Relaxed structures from a DFT study of interstitial F in amorphous In-Ga-Zn oxide (In:Ga:Zn = 1:3:2)

They can include metastable forms and reference structures, such as a clean host or a free molecule. Learned potentials proposed many of the starting structures, and made any amorphous part.

A periodic cell (FGa36In12O96Zn24, charge -1), relaxed in r2SCAN:
169
Lattice="12.7676 0 0 0 12.7676 0 0 0 12.7676" pbc="T T T"
In 2.943 2.31 0.061
O 8.781 6.415 0.157
O 11.204 0.302 0.289
Ga 7.196 7.362 0.419
Ga 8.986 3.813 0.54
O 3.52 4.368 0.46
In 12.371 4.319 0.603
O 5.695 6.268 0.625
O 4.266 8.93 0.651
O 7.201 9.323 0.739
O 0.45 8.451 0.922
Zn 9.34 0.239 1
Ga 2.353 9.093 1.023
O 6.577 0.809 1.148
Ga 11.736 9.501 1.065
Ga 8.798 10.174 1.07
Ga 12.424 1.324 1.173
O 11.541 6.297 1.246
O 10.025 8.819 1.291
O 8.959 2.074 1.421
O 2.487 7.186 1.358
O 6.602 3.807 1.508
Zn 2.407 12.18 1.543
Ga 5.437 12.26 1.606
O 1.171 5.122 1.733
Zn 4.354 7.009 1.895
Zn 5.592 9.51 1.88
Ga 0.509 6.885 1.979
Ga 7.222 2.209 2.098
O 11.859 2.831 2.102
O 0.711 0.272 2.245
O 2.601 2.522 2.181
In 9.589 6.662 2.175
O 9.4 4.498 2.284
O 2.218 10.415 2.338
O 7.497 7.082 2.401
O 9.008 11.461 2.422
Ga 2.71 4.317 2.496
O 4.003 12.764 2.606
Zn 6.316 5.291 2.659
O 11.848 10.274 2.736
O 5.976 11.069 2.9
O 4.238 5.311 3.029
Ga 10.54 3.404 3.26
O 5.2 8.228 3.3
Zn 1.73 1.497 3.524
In 0.75 11.27 3.629
O 0.191 7.574 3.704
Zn 10.388 11.353 3.781
O 6.997 2.022 3.915
Zn 11.31 8.596 3.859
Zn 7.578 11.038 3.925
O 9.973 7.214 4.131
Ga 6.838 7.659 4.119
O 1.906 4.651 4.203
O 10.071 1.918 4.287
Ga 4.037 12.043 4.328
O 11.452 4.438 4.539
O 6.694 5.826 4.527
O 7.77 9.192 4.592
O 2.218 12.619 4.577
Zn 3.433 5.805 4.707
O 2.88 7.671 4.705
O 11.906 12.197 4.72
Ga 8.411 1.421 4.902
Ga 4.315 8.76 4.868
Zn 5.323 1.918 5.043
Ga 0.434 4.002 4.986
O 8.61 12.296 5.006
O 0.611 2.137 5.06
Ga 1.192 8.14 5.145
O 10.637 9.887 5.162
O 3.706 10.42 5.185
Zn 10.14 5.721 5.404
O 0.947 9.994 5.435
O 5.397 12.764 5.379
In 11.574 1.228 5.65
O 3.554 2.479 5.67
O 5.657 7.992 5.848
O 8.808 4.348 5.908
Ga 7.069 4.843 6.005
In 9.157 8.778 6.073
Zn 2.287 1.125 6.289
O 5.942 3.386 6.313
O 3.438 5.45 6.582
Ga 2.301 10.916 6.569
In 11.889 10.923 6.552
O 8.402 1.588 6.756
O 0.558 4.526 6.79
O 0.885 7.393 6.795
Ga 4.124 3.738 6.895
O 9.818 7.039 6.86
Ga 8.735 12.232 6.893
O 3.293 12.374 7.053
O 10.565 12.58 7.173
Ga 1.783 5.87 7.306
O 0.769 12.032 7.309
Ga 5.133 12.329 7.275
O 11.301 2.356 7.365
Zn 9.384 3.302 7.443
O 8.83 10.34 7.499
O 6.518 5.703 7.591
Ga 5.762 7.393 7.555
Zn 6.74 2.038 7.721
O 7.088 12.172 7.708
O 5.206 10.488 7.913
Ga 12.195 3.822 8.027
O 11.695 9.477 8.001
O 2.382 9.71 7.998
F 1.746 1.694 8.176
O 5.195 1.155 8.29
Zn 0.688 8.734 8.297
O 10.538 4.657 8.388
O 7.062 8.452 8.402
Ga 7.037 10.373 8.359
O 4.318 7.545 8.647
O 3.992 3.801 8.685
Zn 10.86 0.943 8.821
In 10.136 6.713 8.847
Ga 3.997 9.373 8.812
O 7.658 3.308 8.942
Ga 1.262 12.495 9.045
O 1.75 5.786 9.103
Zn 10.207 10.042 9.068
Ga 6.937 4.999 9.304
In 3.796 1.928 9.608
Zn 3.75 5.603 9.669
O 12.612 3.726 9.8
O 8.294 6.134 9.791
O 2.93 12.689 9.827
O 12.635 0.836 9.946
O 9.54 8.474 9.945
O 10.12 11.882 9.926
Ga 7.785 7.925 10.05
O 10.01 2.196 10.059
O 0.499 11.14 10.145
O 0.687 8.163 10.178
O 7.388 10.583 10.204
Zn 10.747 4.025 10.377
Ga 0.549 6.317 10.386
Ga 8.271 2.428 10.508
O 5.577 5.149 10.475
O 11.418 6.236 10.457
O 4.381 9.776 10.587
Ga 0.623 2.371 10.71
O 7.569 0.749 10.806
Ga 8.481 11.919 10.8
O 2.368 2.717 10.853
Ga 0.598 9.63 11.219
O 3.281 6.631 11.31
In 11.728 12.117 11.298
O 6.575 8.034 11.421
In 3.395 11.477 11.441
Zn 4.512 7.995 11.626
O 4.88 2.289 11.694
Zn 6.216 10.07 11.711
O 7.79 3.551 11.886
Zn 6.059 0.831 12.003
O 0.818 5.465 11.968
Zn 10.524 6.401 12.144
O 11.822 10.186 12.138
O 2.048 10.079 12.236
O 10.53 4.224 12.312
In 5.63 4.301 12.381
O 5.325 11.708 12.527
O 0.425 2.416 12.601
O 8.859 11.527 12.555
O 2.714 0.247 12.685
Ga 2.462 5.825 12.721

A periodic cell (FGa36In12O96Zn24, charge -1), relaxed in HSE06:
169
Lattice="12.7676 0 0 0 12.7676 0 0 0 12.7676" pbc="T T T"
In 2.955 2.308 0.057
O 8.8 6.462 0.149
O 11.216 0.307 0.278
O 3.513 4.366 0.444
Ga 7.201 7.362 0.411
Ga 9.029 3.763 0.531
In 12.382 4.323 0.597
O 5.707 6.264 0.626
O 4.264 8.918 0.666
O 7.218 9.312 0.73
O 0.451 8.454 0.927
Zn 9.362 0.22 1.011
Ga 2.352 9.098 1.029
Ga 11.748 9.512 1.077
Ga 8.807 10.165 1.067
O 6.55 0.817 1.157
Ga 12.428 1.332 1.163
O 11.546 6.291 1.244
O 2.479 7.187 1.345
O 10.044 8.831 1.304
O 8.944 2.054 1.421
O 6.547 3.788 1.519
Zn 2.409 12.198 1.563
Ga 5.441 12.25 1.615
O 1.175 5.126 1.719
Zn 4.348 7.014 1.886
Zn 5.615 9.49 1.877
Ga 0.509 6.887 1.975
Ga 7.208 2.211 2.095
O 11.844 2.836 2.08
O 0.704 0.282 2.246
O 2.604 2.522 2.169
In 9.586 6.651 2.159
O 9.401 4.485 2.26
O 2.195 10.422 2.333
O 7.5 7.073 2.401
O 9.031 11.446 2.422
Ga 2.708 4.316 2.481
O 4.014 12.733 2.628
Zn 6.303 5.294 2.653
O 11.866 10.278 2.746
O 6.021 11.055 2.869
O 4.22 5.318 3.02
Ga 10.543 3.409 3.255
O 5.209 8.224 3.305
Zn 1.712 1.514 3.523
In 0.754 11.277 3.637
O 0.203 7.578 3.701
Zn 10.408 11.338 3.783
O 7 2.02 3.912
Zn 11.311 8.585 3.858
Zn 7.598 11.016 3.92
O 9.983 7.197 4.101
Ga 6.844 7.65 4.118
O 1.889 4.636 4.184
O 10.065 1.93 4.288
Ga 4.017 12.053 4.36
O 11.443 4.441 4.53
O 6.691 5.824 4.528
O 7.784 9.17 4.607
O 2.206 12.633 4.576
Zn 3.396 5.806 4.698
O 2.883 7.679 4.711
O 11.912 12.203 4.731
Ga 8.407 1.416 4.896
Ga 4.321 8.76 4.866
Zn 5.32 1.925 5.041
O 0.581 2.149 5.047
Ga 0.421 4.008 4.984
O 8.607 12.297 5.005
Ga 1.197 8.149 5.142
O 10.651 9.881 5.17
O 3.704 10.416 5.183
O 5.385 0.007 5.388
Zn 10.128 5.732 5.402
O 0.954 10.001 5.433
In 11.56 1.235 5.64
O 3.548 2.476 5.677
O 8.792 4.373 5.93
O 5.657 7.996 5.85
Ga 7.053 4.849 6.01
In 9.17 8.795 6.086
Zn 2.292 1.116 6.297
O 5.928 3.394 6.318
O 3.407 5.432 6.574
Ga 2.301 10.904 6.584
In 11.894 10.937 6.551
O 8.393 1.59 6.745
O 0.537 4.537 6.784
O 0.89 7.4 6.789
Ga 4.109 3.735 6.898
O 9.836 7.065 6.863
Ga 8.734 12.236 6.887
O 3.299 12.36 7.043
O 10.561 12.584 7.168
Ga 1.766 5.872 7.306
O 0.779 12.01 7.326
Ga 5.135 12.331 7.281
O 11.297 2.355 7.352
Zn 9.38 3.301 7.439
O 8.828 10.347 7.495
O 6.504 5.709 7.595
Ga 5.768 7.406 7.555
Zn 6.732 2.047 7.721
O 7.092 12.172 7.701
O 5.212 10.496 7.926
Ga 12.187 3.817 8.019
O 11.707 9.512 7.999
O 2.393 9.703 8.005
F 1.724 1.677 8.167
O 5.196 1.148 8.303
Zn 0.687 8.74 8.299
O 10.54 4.657 8.381
O 7.061 8.463 8.405
Ga 7.041 10.382 8.363
O 4.332 7.558 8.649
O 3.975 3.787 8.685
Zn 10.869 0.946 8.821
In 10.115 6.697 8.843
Ga 4.007 9.379 8.819
O 7.639 3.308 8.955
O 1.735 5.799 9.1
Zn 10.206 10.038 9.063
Ga 1.265 12.493 9.056
Ga 6.922 4.999 9.304
In 3.813 1.927 9.626
Zn 3.742 5.596 9.675
O 12.614 3.705 9.784
O 8.276 6.137 9.777
O 2.932 12.691 9.837
O 9.535 8.461 9.924
O 10.126 11.878 9.941
O 12.633 0.829 9.955
O 9.993 2.206 10.038
Ga 7.781 7.927 10.046
O 0.671 8.174 10.186
O 7.397 10.594 10.203
O 0.511 11.15 10.17
Zn 10.758 4.019 10.369
O 11.413 6.235 10.44
Ga 0.541 6.331 10.385
Ga 8.264 2.429 10.51
O 5.575 5.12 10.485
O 4.378 9.788 10.592
Ga 0.625 2.365 10.709
O 7.579 0.75 10.821
Ga 8.489 11.922 10.809
O 2.369 2.688 10.857
Ga 0.607 9.636 11.231
O 3.283 6.627 11.312
In 11.731 12.111 11.298
O 6.575 8.038 11.415
In 3.394 11.484 11.448
Zn 4.503 8.003 11.629
O 4.882 2.287 11.689
Zn 6.216 10.074 11.701
O 7.807 3.541 11.905
Zn 6.062 0.827 12.015
O 0.813 5.475 11.962
Zn 10.542 6.404 12.145
O 2.064 10.073 12.235
O 11.842 10.199 12.155
O 10.549 4.221 12.307
In 5.629 4.3 12.392
O 5.321 11.702 12.536
O 0.42 2.423 12.595
O 8.863 11.52 12.559
O 2.742 0.25 12.7
Ga 2.457 5.826 12.715

A periodic cell (Ga36In12O96Zn24), relaxed in r2SCAN:
168
Lattice="12.7676 0 0 0 12.7676 0 0 0 12.7676" pbc="T T T"
In 2.934 2.331 0.081
O 8.799 6.434 0.183
O 11.19 0.344 0.278
Ga 7.213 7.383 0.447
O 3.543 4.375 0.459
Ga 9.028 3.825 0.562
In 12.402 4.345 0.635
O 5.711 6.287 0.636
O 4.295 8.965 0.662
O 7.203 9.351 0.784
O 0.471 8.476 0.92
Zn 9.321 0.253 1.01
Ga 2.391 9.118 1.039
Ga 11.737 9.501 1.104
Ga 8.815 10.185 1.086
O 6.679 0.774 1.181
Ga 12.416 1.34 1.174
O 11.569 6.321 1.274
O 10.028 8.823 1.327
O 8.993 2.097 1.448
O 2.513 7.218 1.375
O 6.581 3.801 1.54
Zn 2.419 12.188 1.53
Ga 5.461 12.28 1.604
O 1.207 5.155 1.751
Zn 4.38 7.029 1.917
Zn 5.602 9.539 1.92
Ga 0.537 6.918 2
Ga 7.253 2.223 2.12
O 11.899 2.847 2.129
O 0.708 0.268 2.226
O 2.599 2.551 2.187
In 9.604 6.679 2.2
O 9.428 4.514 2.308
O 7.505 7.082 2.426
O 2.26 10.435 2.359
O 9.002 11.472 2.441
Ga 2.73 4.339 2.526
O 4.021 0.06 2.562
Zn 6.335 5.294 2.691
O 11.855 10.284 2.763
O 4.254 5.334 3.047
O 5.903 11.112 2.988
Ga 10.57 3.42 3.283
O 5.212 8.252 3.326
Zn 1.709 1.491 3.472
In 0.764 11.269 3.626
O 0.226 7.618 3.725
Zn 10.393 11.372 3.804
O 7.026 2.045 3.936
Zn 11.326 8.606 3.896
Zn 7.581 11.052 3.934
Ga 6.851 7.671 4.142
O 1.933 4.671 4.23
O 9.999 7.219 4.158
Ga 4.131 12.011 4.247
O 10.102 1.929 4.302
O 2.275 12.597 4.514
O 11.488 4.426 4.585
O 6.696 5.839 4.558
O 7.791 9.208 4.591
Zn 3.462 5.831 4.733
O 2.905 7.698 4.746
O 11.936 12.217 4.725
Ga 8.441 1.436 4.916
Ga 4.339 8.785 4.905
Ga 0.476 4.004 5.019
O 8.628 12.309 5.013
Zn 5.358 1.953 5.052
O 0.683 2.121 5.104
Ga 1.217 8.171 5.179
O 10.654 9.909 5.185
O 3.751 10.459 5.231
O 5.385 0.034 5.387
Zn 10.16 5.734 5.432
O 0.982 10.037 5.466
In 11.597 1.242 5.668
O 3.584 2.53 5.674
O 8.824 4.372 5.936
O 5.69 8.021 5.873
Ga 7.086 4.867 6.038
Zn 2.355 1.112 6.081
In 9.168 8.797 6.086
O 5.969 3.398 6.358
O 3.481 5.476 6.61
Ga 2.335 10.984 6.562
In 11.915 10.955 6.558
O 8.44 1.605 6.77
O 0.616 4.527 6.823
O 0.93 7.431 6.838
Ga 4.158 3.761 6.924
O 9.836 7.064 6.886
Ga 8.755 12.241 6.901
O 3.265 12.492 7.08
O 10.584 12.6 7.179
Ga 1.826 5.899 7.334
O 0.773 12.147 7.325
Ga 5.131 12.375 7.275
O 11.349 2.378 7.378
Zn 9.405 3.315 7.46
O 8.834 10.357 7.514
O 6.512 5.723 7.623
Ga 5.754 7.415 7.581
Zn 6.79 2.038 7.744
O 7.097 12.197 7.694
O 5.189 10.55 7.923
Ga 12.194 3.876 8.036
O 11.731 9.526 8.015
O 2.361 9.855 8.068
O 5.24 1.17 8.335
Zn 0.71 8.768 8.34
O 10.547 4.68 8.408
O 7.039 8.489 8.433
Ga 7.029 10.408 8.365
O 4.284 7.599 8.633
O 3.887 3.756 8.697
Zn 10.897 0.958 8.827
Ga 3.994 9.423 8.824
In 10.139 6.733 8.875
O 7.691 3.327 8.967
O 1.765 5.797 9.129
Zn 10.222 10.06 9.065
Ga 1.258 12.315 9.104
Ga 6.959 5.017 9.327
In 3.96 1.945 9.746
Zn 3.731 5.577 9.712
O 12.651 3.709 9.797
O 8.292 6.168 9.819
O 2.907 12.727 9.81
O 12.712 0.821 9.907
O 10.136 11.902 9.927
O 9.553 8.5 9.957
O 10.058 2.213 10.078
Ga 7.793 7.966 10.066
O 0.699 8.168 10.214
O 7.389 10.611 10.212
O 0.449 11.075 10.191
Zn 10.795 4.041 10.405
Ga 0.563 6.325 10.411
Ga 8.32 2.454 10.531
O 5.562 5.09 10.466
O 11.431 6.232 10.478
O 4.393 9.81 10.6
Ga 0.639 2.355 10.736
O 7.611 0.775 10.818
O 2.392 2.69 10.84
Ga 8.501 11.93 10.806
O 3.309 6.645 11.334
Ga 0.588 9.592 11.312
In 11.714 12.115 11.32
O 6.592 8.062 11.449
In 3.414 11.503 11.445
Zn 4.527 8.022 11.641
O 4.917 2.275 11.733
Zn 6.233 10.09 11.733
O 7.819 3.565 11.918
Zn 6.136 0.841 12.045
O 0.846 5.466 11.985
Zn 10.54 6.415 12.171
O 11.809 10.198 12.186
O 10.567 4.239 12.338
O 2.062 10.111 12.258
In 5.654 4.329 12.413
O 5.348 11.735 12.536
O 0.449 2.429 12.615
O 8.881 11.53 12.561
O 2.712 0.267 12.672
Ga 2.485 5.844 12.746
